Relaxed crystal structures

Y3Ir4Ge13 (Pm-3n), relaxed in r2SCAN:
{"group": "Pm-3n", "cell": {"a": 8.987}, "sites": [["Y", "6c", 0.25, 0, 0.5], ["Ir", "8e", 0.25, 0.25, 0.25], ["Ge", "2a", 0, 0, 0], ["Ge", "24k", 0, 0.1443, 0.3053]]}

Sr3Rh4Pb13 (Pm-3n), relaxed in r2SCAN:
{"group": "Pm-3n", "cell": {"a": 10.193}, "sites": [["Sr", "6c", 0.25, 0, 0.5], ["Rh", "8e", 0.25, 0.25, 0.25], ["Pb", "2a", 0, 0, 0], ["Pb", "24k", 0, 0.1559, 0.3019]]}

Pb (Fm-3m), relaxed in r2SCAN:
{"group": "Fm-3m", "cell": {"a": 4.997}, "sites": [["Pb", "4a", 0, 0, 0]]}

Y3Rh4Ge13 (Pm-3n), relaxed in r2SCAN:
{"group": "Pm-3n", "cell": {"a": 8.965}, "sites": [["Y", "6c", 0.25, 0, 0.5], ["Rh", "8e", 0.25, 0.25, 0.25], ["Ge", "2a", 0, 0, 0], ["Ge", "24k", 0, 0.1464, 0.3076]]}

Lu3Os4Si13 (Pm-3n), relaxed in r2SCAN:
{"group": "Pm-3n", "cell": {"a": 8.719}, "sites": [["Lu", "6c", 0.25, 0, 0.5], ["Os", "8e", 0.25, 0.25, 0.25], ["Si", "2a", 0, 0, 0], ["Si", "24k", 0, 0.1379, 0.2806]]}

Sr3Ir4Pb13 (Pm-3n), relaxed in r2SCAN:
{"group": "Pm-3n", "cell": {"a": 10.203}, "sites": [["Sr", "6c", 0.25, 0, 0.5], ["Ir", "8e", 0.25, 0.25, 0.25], ["Pb", "2a", 0, 0, 0], ["Pb", "24k", 0, 0.155, 0.3017]]}
